Relaxed structures from a DFT study of RhI3 adsorbed on Rh(111)

They can include metastable forms and reference structures, such as a clean host or a free molecule. Learned potentials proposed many of the starting structures, and made any amorphous part.

A slab (I3Rh65), relaxed in rev-vdW-DF2 with the first 32 atoms held:
68
Lattice="10.7803 0 0 -5.3901 9.336 0 0 0 22.5" pbc="T T F"
Rh 0 1.556 6
Rh 2.695 1.556 6
Rh 5.39 1.556 6
Rh 8.085 1.556 6
Rh -1.347 3.89 6
Rh 1.347 3.89 6
Rh 4.043 3.89 6
Rh 6.738 3.89 6
Rh -2.695 6.224 6
Rh 0 6.224 6
Rh 2.695 6.224 6
Rh 5.39 6.224 6
Rh -4.043 8.558 6
Rh -1.348 8.558 6
Rh 1.348 8.558 6
Rh 4.043 8.558 6
Rh 1.347 0.778 8.2
Rh 4.043 0.778 8.2
Rh 6.738 0.778 8.2
Rh 9.433 0.778 8.2
Rh 0 3.112 8.2
Rh 2.695 3.112 8.2
Rh 5.39 3.112 8.2
Rh 8.085 3.112 8.2
Rh -1.347 5.446 8.2
Rh 1.347 5.446 8.2
Rh 4.043 5.446 8.2
Rh 6.738 5.446 8.2
Rh -2.695 7.78 8.2
Rh 0 7.78 8.2
Rh 2.695 7.78 8.2
Rh 5.39 7.78 8.2
Rh 2.693 0.004 10.363
Rh 5.389 0.007 10.377
Rh 8.085 0.005 10.37
Rh 10.773 0.001 10.371
Rh -1.351 2.341 10.372
Rh 1.337 2.331 10.379
Rh 4.042 2.339 10.372
Rh 6.739 2.332 10.369
Rh -0.007 4.67 10.372
Rh 2.704 4.659 10.38
Rh 5.389 4.662 10.37
Rh 8.078 4.67 10.371
Rh -4.039 7 10.377
Rh -1.348 7 10.371
Rh 1.335 6.996 10.38
Rh 4.043 7.016 10.379
Rh 2.678 1.55 12.528
Rh 8.046 1.556 12.541
Rh -1.329 3.864 12.54
Rh 1.363 3.889 12.527
Rh 6.743 3.927 12.529
Rh 2.691 6.228 12.531
Rh 5.37 6.247 12.525
Rh 1.332 8.541 12.523
Rh -4.033 8.556 12.529
Rh -1.351 8.574 12.526
Rh 5.359 1.51 12.564
Rh 0.054 1.558 12.566
Rh 4.021 3.921 12.598
Rh 0.027 6.226 12.589
Rh -2.738 6.276 12.566
Rh 4.024 8.531 12.588
Rh 8.029 3.141 14.692
I 9.534 0.914 14.787
I 5.359 2.926 14.805
I -1.517 5.518 14.79

A slab (I3Rh65), relaxed in rev-vdW-DF2 with the first 32 atoms held:
68
Lattice="10.7803 0 0 -5.3901 9.336 0 0 0 22.5" pbc="T T F"
Rh 0 1.556 6
Rh 2.695 1.556 6
Rh 5.39 1.556 6
Rh 8.085 1.556 6
Rh -1.347 3.89 6
Rh 1.347 3.89 6
Rh 4.043 3.89 6
Rh 6.738 3.89 6
Rh -2.695 6.224 6
Rh 0 6.224 6
Rh 2.695 6.224 6
Rh 5.39 6.224 6
Rh -4.043 8.558 6
Rh -1.348 8.558 6
Rh 1.348 8.558 6
Rh 4.043 8.558 6
Rh 1.347 0.778 8.2
Rh 4.043 0.778 8.2
Rh 6.738 0.778 8.2
Rh 9.433 0.778 8.2
Rh 0 3.112 8.2
Rh 2.695 3.112 8.2
Rh 5.39 3.112 8.2
Rh 8.085 3.112 8.2
Rh -1.347 5.446 8.2
Rh 1.347 5.446 8.2
Rh 4.043 5.446 8.2
Rh 6.738 5.446 8.2
Rh -2.695 7.78 8.2
Rh 0 7.78 8.2
Rh 2.695 7.78 8.2
Rh 5.39 7.78 8.2
Rh -0.003 0.004 10.363
Rh 2.693 0.008 10.378
Rh 5.39 0.005 10.371
Rh 8.078 0.001 10.371
Rh 1.347 2.339 10.372
Rh 4.044 2.332 10.369
Rh 6.734 2.341 10.372
Rh 9.422 2.332 10.379
Rh 0.009 4.659 10.38
Rh 2.693 4.662 10.37
Rh 5.382 4.67 10.372
Rh 8.077 4.67 10.372
Rh -1.361 6.996 10.38
Rh 1.348 7.016 10.38
Rh 4.046 7 10.377
Rh 6.737 7 10.372
Rh -0.017 1.55 12.527
Rh 5.35 1.556 12.542
Rh -1.332 3.889 12.527
Rh 4.048 3.927 12.531
Rh 6.756 3.863 12.539
Rh -0.005 6.228 12.531
Rh 2.674 6.247 12.525
Rh -1.363 8.542 12.523
Rh -4.047 8.575 12.526
Rh 4.052 8.556 12.528
Rh 2.664 1.51 12.563
Rh 8.139 1.558 12.565
Rh 1.323 3.922 12.595
Rh -2.668 6.226 12.589
Rh 5.348 6.275 12.568
Rh 1.329 8.532 12.588
Rh 5.352 3.139 14.693
I 6.843 0.909 14.791
I 2.679 2.933 14.8
I 6.578 5.519 14.79

A slab (I3Rh65), relaxed in rev-vdW-DF2 with the first 32 atoms held:
68
Lattice="10.7803 0 0 -5.3901 9.336 0 0 0 22.5" pbc="T T F"
Rh 0 1.556 6
Rh 2.695 1.556 6
Rh 5.39 1.556 6
Rh 8.085 1.556 6
Rh -1.347 3.89 6
Rh 1.347 3.89 6
Rh 4.043 3.89 6
Rh 6.738 3.89 6
Rh -2.695 6.224 6
Rh 0 6.224 6
Rh 2.695 6.224 6
Rh 5.39 6.224 6
Rh -4.043 8.558 6
Rh -1.348 8.558 6
Rh 1.348 8.558 6
Rh 4.043 8.558 6
Rh 1.347 0.778 8.2
Rh 4.043 0.778 8.2
Rh 6.738 0.778 8.2
Rh 9.433 0.778 8.2
Rh 0 3.112 8.2
Rh 2.695 3.112 8.2
Rh 5.39 3.112 8.2
Rh 8.085 3.112 8.2
Rh -1.347 5.446 8.2
Rh 1.347 5.446 8.2
Rh 4.043 5.446 8.2
Rh 6.738 5.446 8.2
Rh -2.695 7.78 8.2
Rh 0 7.78 8.2
Rh 2.695 7.78 8.2
Rh 5.39 7.78 8.2
Rh 8.078 0.002 10.371
Rh 10.773 0.003 10.372
Rh -1.348 2.333 10.372
Rh 1.335 2.328 10.38
Rh 4.043 2.348 10.38
Rh 6.741 2.332 10.377
Rh -2.697 4.672 10.363
Rh -0.001 4.676 10.378
Rh 2.695 4.673 10.37
Rh 5.383 4.669 10.371
Rh -1.348 7.007 10.372
Rh 1.349 7 10.369
Rh 4.04 7.009 10.372
Rh 6.728 7 10.379
Rh -2.685 9.327 10.38
Rh -0.001 9.33 10.37
Rh 2.691 1.56 12.531
Rh 5.37 1.579 12.525
Rh -1.351 3.907 12.526
Rh 1.333 3.873 12.523
Rh 6.747 3.889 12.528
Rh -2.712 6.219 12.528
Rh 2.656 6.224 12.542
Rh 4.062 8.531 12.54
Rh -4.026 8.557 12.527
Rh 1.353 8.595 12.529
Rh 0.028 1.558 12.589
Rh 8.043 1.608 12.567
Rh 4.025 3.864 12.588
Rh -0.03 6.178 12.563
Rh 5.444 6.226 12.566
Rh -1.37 8.589 12.597
Rh 2.64 7.811 14.692
I 9.267 0.85 14.789
I 4.143 5.584 14.788
I -0.029 7.595 14.805

A slab (I3Rh65), relaxed in rev-vdW-DF2 with the first 32 atoms held:
68
Lattice="10.7803 0 0 -5.3901 9.336 0 0 0 22.5" pbc="T T F"
Rh 0 1.556 6
Rh 2.695 1.556 6
Rh 5.39 1.556 6
Rh 8.085 1.556 6
Rh -1.347 3.89 6
Rh 1.347 3.89 6
Rh 4.043 3.89 6
Rh 6.738 3.89 6
Rh -2.695 6.224 6
Rh 0 6.224 6
Rh 2.695 6.224 6
Rh 5.39 6.224 6
Rh -4.043 8.558 6
Rh -1.348 8.558 6
Rh 1.348 8.558 6
Rh 4.043 8.558 6
Rh 1.347 0.778 8.2
Rh 4.043 0.778 8.2
Rh 6.738 0.778 8.2
Rh 9.433 0.778 8.2
Rh 0 3.112 8.2
Rh 2.695 3.112 8.2
Rh 5.39 3.112 8.2
Rh 8.085 3.112 8.2
Rh -1.347 5.446 8.2
Rh 1.347 5.446 8.2
Rh 4.043 5.446 8.2
Rh 6.738 5.446 8.2
Rh -2.695 7.78 8.2
Rh 0 7.78 8.2
Rh 2.695 7.78 8.2
Rh 5.39 7.78 8.2
Rh 0.003 0.006 10.37
Rh 8.079 0.005 10.353
Rh 1.326 2.341 10.408
Rh 4.033 2.332 10.363
Rh 6.739 2.334 10.367
Rh 9.428 2.337 10.378
Rh -2.693 4.671 10.365
Rh -0.002 4.673 10.382
Rh 2.684 4.675 10.373
Rh 5.386 4.672 10.369
Rh -4.042 7.004 10.372
Rh -1.342 6.997 10.387
Rh 1.343 7.01 10.382
Rh 4.039 6.996 10.354
Rh -2.71 9.326 10.389
Rh -0.002 9.332 10.367
Rh 4.042 8.554 12.428
Rh 2.694 1.553 12.538
Rh 5.367 1.552 12.527
Rh -1.363 3.908 12.539
Rh 4.047 3.861 12.523
Rh 6.722 3.885 12.517
Rh -2.682 6.213 12.541
Rh 5.411 6.169 12.548
Rh -1.342 8.577 12.537
Rh -0.003 1.561 12.612
Rh 8.03 1.594 12.556
Rh 1.36 3.871 12.563
Rh -0.038 6.25 12.593
Rh 2.741 6.243 12.572
Rh -4.022 8.562 12.599
Rh 1.341 8.585 12.599
Rh 3.056 8.058 14.654
I 1.372 5.95 14.835
I 9.171 1.3 14.884
I 5.753 7.32 14.875

A slab (I3Rh65), relaxed in rev-vdW-DF2 with the first 32 atoms held:
68
Lattice="10.7803 0 0 -5.3901 9.336 0 0 0 22.5" pbc="T T F"
Rh 0 1.556 6
Rh 2.695 1.556 6
Rh 5.39 1.556 6
Rh 8.085 1.556 6
Rh -1.347 3.89 6
Rh 1.347 3.89 6
Rh 4.043 3.89 6
Rh 6.738 3.89 6
Rh -2.695 6.224 6
Rh 0 6.224 6
Rh 2.695 6.224 6
Rh 5.39 6.224 6
Rh -4.043 8.558 6
Rh -1.348 8.558 6
Rh 1.348 8.558 6
Rh 4.043 8.558 6
Rh 1.347 0.778 8.2
Rh 4.043 0.778 8.2
Rh 6.738 0.778 8.2
Rh 9.433 0.778 8.2
Rh 0 3.112 8.2
Rh 2.695 3.112 8.2
Rh 5.39 3.112 8.2
Rh 8.085 3.112 8.2
Rh -1.347 5.446 8.2
Rh 1.347 5.446 8.2
Rh 4.043 5.446 8.2
Rh 6.738 5.446 8.2
Rh -2.695 7.78 8.2
Rh 0 7.78 8.2
Rh 2.695 7.78 8.2
Rh 5.39 7.78 8.2
Rh -0.003 0.004 10.36
Rh 2.688 0.008 10.367
Rh 8.083 0.006 10.362
Rh -1.347 2.334 10.373
Rh 1.338 2.333 10.374
Rh 4.031 2.335 10.377
Rh 6.74 2.34 10.373
Rh -0.012 4.663 10.378
Rh 2.692 4.679 10.373
Rh 5.404 4.674 10.396
Rh 8.079 4.667 10.373
Rh -1.357 7.003 10.364
Rh 1.347 7 10.37
Rh 4.039 7.004 10.371
Rh 6.731 7.01 10.391
Rh -0.001 9.335 10.361
Rh 8.053 1.516 12.543
Rh 5.367 1.551 12.523
Rh 1.351 3.917 12.523
Rh 4.036 3.878 12.524
Rh -2.693 6.238 12.531
Rh -0.009 6.232 12.525
Rh -1.327 8.548 12.529
Rh 1.3 8.567 12.53
Rh 4.037 8.567 12.503
Rh -0.02 1.589 12.55
Rh 2.717 1.585 12.582
Rh -1.323 3.938 12.57
Rh 6.706 3.895 12.591
Rh 2.668 6.216 12.588
Rh 5.39 6.224 12.597
Rh -4 8.525 12.554
Rh 9.41 0.626 14.7
I 1.346 0.701 14.778
I 8.269 3.048 14.788
I 3.892 7.162 14.805
